Relaxed structures: P-1 Ca2V2O7(101) on R-3c Al2O3(01-12)

1 cell of Ca2V2O7(101) on 2 of Al2O3(01-12), with [010] along [20-2-1]; the film is strained by +1.3% and −3.9% in the plane and +2.1% along its normal. The learned potential PET-MAD placed the film on the substrate, for up to three pairs of terminations. DFT then relaxed up to 6 Å on each side of the interface, with the rest of the substrate held and the rest of the film rigid, and the same atoms of each slab alone.

The interface (40 Al, 16 Ca, 116 O and 16 V atoms), relaxed in r2SCAN+rVV10:
188
Lattice="4.7491 5.1145 0 -4.7491 5.1145 0 0 0 56" pbc="T T F"
O -0.766 3.574 7.227
O -1.608 6.132 7.225
O 3.141 6.132 7.225
O -0.766 8.689 7.227
Al -2.239 2.68 7.634
Al -0.135 5.237 7.634
Al 4.614 5.237 7.634
Al -2.239 7.795 7.634
O 0.93 1.597 8.14
O -3.304 4.154 8.14
O 1.445 4.154 8.14
O 0.93 6.712 8.14
Al 0.019 3.032 8.916
Al -2.392 5.589 8.915
Al 2.357 5.589 8.915
Al 0.019 8.146 8.916
O -1.639 2.291 9.364
O -0.735 4.849 9.365
O 4.014 4.849 9.365
O -1.639 7.406 9.364
O 0.736 3.118 10.642
O -3.111 5.676 10.641
O 1.638 5.676 10.641
O 0.736 8.232 10.642
Al -0.001 4.905 11.028
Al -2.373 7.463 11.027
Al 2.376 7.462 11.027
Al -0.001 10.02 11.028
O -0.92 1.233 11.735
O -1.454 3.791 11.735
O 3.295 3.791 11.735
O -0.92 6.348 11.735
Al 0 2.676 12.443
Al -2.375 5.233 12.443
Al 2.375 5.233 12.443
Al 0 7.79 12.443
O 1.647 1.909 12.798
O -4.022 4.466 12.798
O 0.727 4.466 12.798
O 1.647 7.023 12.798
O -0.727 2.763 14.143
O -1.647 5.32 14.143
O 3.102 5.32 14.143
O -0.727 7.878 14.143
Al 0 4.553 14.499
Al -2.374 7.11 14.499
Al 2.374 7.11 14.499
Al 0 9.668 14.499
O 1.454 3.438 15.207
O -3.829 5.995 15.207
O 0.92 5.995 15.207
O 1.454 8.553 15.207
Al 0 2.323 15.915
Al -2.374 4.881 15.915
Al 2.374 4.881 15.915
Al 0 7.438 15.915
O -0.727 4.114 16.27
O -1.647 6.671 16.27
O 3.102 6.671 16.27
O -0.727 9.228 16.27
O 0.727 2.411 17.615
O -3.102 4.968 17.615
O 1.647 4.968 17.615
O 0.727 7.525 17.615
Al 0 4.201 17.971
Al -2.374 6.758 17.971
Al 2.374 6.758 17.971
Al 0 9.315 17.971
O -1.455 3.083 18.665
O -0.917 5.646 18.663
O 3.827 5.64 18.674
O -1.454 8.203 18.67
Al -0.004 1.967 19.387
Al -2.375 4.525 19.364
Al 2.371 4.529 19.388
Al 0.006 7.086 19.377
O 0.73 3.758 19.762
O -3.107 6.317 19.753
O 1.645 6.318 19.78
O 0.733 8.874 19.762
O -1.633 4.59 21.017
O -0.734 7.175 21.049
O -0.715 2.017 21.071
O 3.091 4.589 21.076
Al -0.001 3.825 21.477
Al -2.397 6.406 21.462
Al 2.398 6.396 21.507
Al 0 8.978 21.47
O 1.45 2.736 22.21
O -3.812 5.259 22.204
O 0.929 5.283 22.262
O 1.442 7.826 22.279
Al -2.248 4.221 22.742
Al 2.41 4.181 22.814
Al -0.117 6.756 22.755
Al -0.051 1.683 22.909
O -1.612 5.898 23.134
O -0.781 3.346 23.158
O 3.163 5.842 23.233
O -0.761 8.453 23.234
O 0.755 1.351 24.558
Ca 4.074 4.801 25.099
O 1.972 3.845 25.156
V 1.838 2.181 25.587
O -1.477 6.588 25.927
O 0.674 9.044 26.623
O 3.128 6.438 26.658
O 1.088 1.994 27.233
O -0.758 3.935 27.421
Ca 1.402 5.079 27.42
V -0.641 2.272 27.649
V 0.129 8.552 28.111
Ca -1.929 5.715 28.214
O 0.256 6.867 28.296
O 3.205 3.865 28.404
O -3.59 4.269 29.231
O -0.922 1.862 29.263
O 1.374 4.918 29.756
O -2.598 7.037 29.945
V 2.432 3.528 30.314
O -1.214 4.719 30.386
Ca -2.545 2.763 30.678
Ca 0.409 0.704 30.853
O -0.895 8.939 31.121
V 0.195 5.003 31.197
O 0.535 6.593 31.605
O 1.248 3.59 31.721
O -1.212 1.627 32.263
O -3.303 4.365 32.394
O -0.601 4.57 33.027
O -2.218 6.753 33.33
Ca -0.207 8.015 33.268
V -2.179 5.074 33.504
V 3.118 6.287 33.857
O 3.158 4.608 34.031
Ca 1.142 3.347 34.088
O 1.537 6.786 34.331
O -0.509 1.883 34.967
O -2.6 4.62 35.099
O -0.313 7.766 35.635
O 0.414 4.762 35.757
O 1.832 2.424 36.238
V 0.743 6.356 36.16
Ca -4.219 5.547 36.508
Ca -1.278 3.496 36.715
O 2.167 6.617 36.983
V -1.492 7.795 37.059
O 3.597 4.271 37.467
O -0.439 6.382 37.583
O -2.899 4.419 38.125
O -0.241 2.043 38.256
O -2.289 7.362 38.889
Ca 2.855 5.693 39.131
O 0.844 4.431 39.192
V 0.882 2.752 39.366
V -3.318 3.965 39.719
O 1.47 7.4 39.893
Ca -0.545 6.139 39.95
O -0.15 9.579 40.193
O -2.196 4.676 40.829
O 0.462 2.298 40.96
O 2.749 5.444 41.497
O -1.273 7.555 41.619
V -0.944 9.149 42.022
O 0.145 5.216 42.1
Ca -1.157 3.225 42.37
Ca -2.965 6.289 42.577
O 0.468 9.438 42.833
V 1.565 5.511 42.905
O 1.849 7.116 43.279
O 2.627 4.106 43.45
O 0.17 2.074 43.967
O -1.919 4.761 44.063
O 0.797 5.173 44.775
O -1.016 7.253 44.959
Ca 1.13 8.426 45.022
V -0.859 5.58 45.16
V -0.169 1.622 45.557
Ca 2.516 3.924 45.799
O 4.624 5.074 45.752
O -1.824 2.063 46.02
O 0.891 2.444 46.599
O -1.296 5.085 46.688
O 0.702 7.669 47.359
V 2.074 6.81 47.626
O 1.772 5.113 47.777
Ca -0.141 3.852 48.062
O -1.696 2.38 48.802

The strained slab of P-1 Ca2V2O7(101) alone (16 Ca, 56 O and 16 V atoms), relaxed in r2SCAN+rVV10:
88
Lattice="4.7491 5.1145 0 -4.7491 5.1145 0 0 0 38.4" pbc="T T F"
O 0.938 1.575 7.029
Ca 4.098 5.223 7.681
O 2.2 3.969 8.04
V 1.919 2.268 8.199
O -1.448 6.54 8.46
O 0.508 9.152 9.104
O 3.129 6.627 9.195
O 1.083 1.933 9.816
Ca 1.477 5.175 10.009
O -0.637 4.019 10.056
V -0.586 2.353 10.254
V 0.105 8.64 10.64
Ca -1.873 5.782 10.806
O 0.277 6.965 10.839
O 3.201 3.925 11.036
O -3.581 4.343 11.739
O -0.933 1.908 11.844
O 1.372 4.982 12.349
O -2.601 7.087 12.532
V 2.431 3.58 12.9
O -1.22 4.766 12.973
Ca -2.567 2.819 13.243
Ca 0.408 0.754 13.437
O -0.897 8.989 13.705
V 0.194 5.053 13.781
O 0.533 6.644 14.188
O 1.247 3.64 14.304
O -1.213 1.677 14.846
O -3.304 4.416 14.978
O -0.603 4.62 15.611
O -2.219 6.804 15.913
Ca -0.208 8.066 15.852
V -2.181 5.125 16.088
V 3.117 6.338 16.44
O 3.156 4.658 16.614
Ca 1.141 3.398 16.672
O 1.536 6.837 16.915
O -0.51 1.934 17.551
O -2.601 4.671 17.682
O -0.314 7.817 18.218
O 0.413 4.813 18.341
V 0.742 6.407 18.744
O 1.831 2.474 18.821
Ca -4.221 5.598 19.091
Ca -1.279 3.547 19.299
O 2.165 6.667 19.567
V -1.493 7.846 19.643
O 3.595 4.322 20.05
O -0.44 6.433 20.166
O -2.9 4.47 20.708
O -0.242 2.094 20.84
O -2.29 7.413 21.473
Ca 2.854 5.744 21.714
O 0.843 4.482 21.775
V 0.881 2.803 21.95
V -3.319 4.016 22.302
Ca -0.546 6.19 22.534
O 1.469 7.451 22.476
O -0.151 9.629 22.776
O -2.197 4.726 23.413
O 0.461 2.349 23.544
O 2.748 5.495 24.08
O -1.274 7.605 24.203
V -0.946 9.2 24.606
O 0.144 5.267 24.683
Ca -1.159 3.275 24.953
Ca -2.966 6.339 25.161
O 0.467 9.489 25.416
V 1.564 5.561 25.489
O 1.848 7.166 25.862
O 2.626 4.157 26.034
O 0.168 2.125 26.551
O -1.921 4.811 26.647
O 0.796 5.223 27.358
O -1.017 7.304 27.542
Ca 1.129 8.476 27.606
V -0.861 5.63 27.743
V -0.17 1.673 28.14
O 4.623 5.125 28.335
Ca 2.515 3.974 28.382
O -1.825 2.114 28.603
O 0.889 2.495 29.183
O -1.297 5.136 29.272
O 0.7 7.72 29.942
V 2.073 6.86 30.21
O 1.771 5.163 30.36
Ca -0.142 3.902 30.645
O -1.698 2.43 31.385
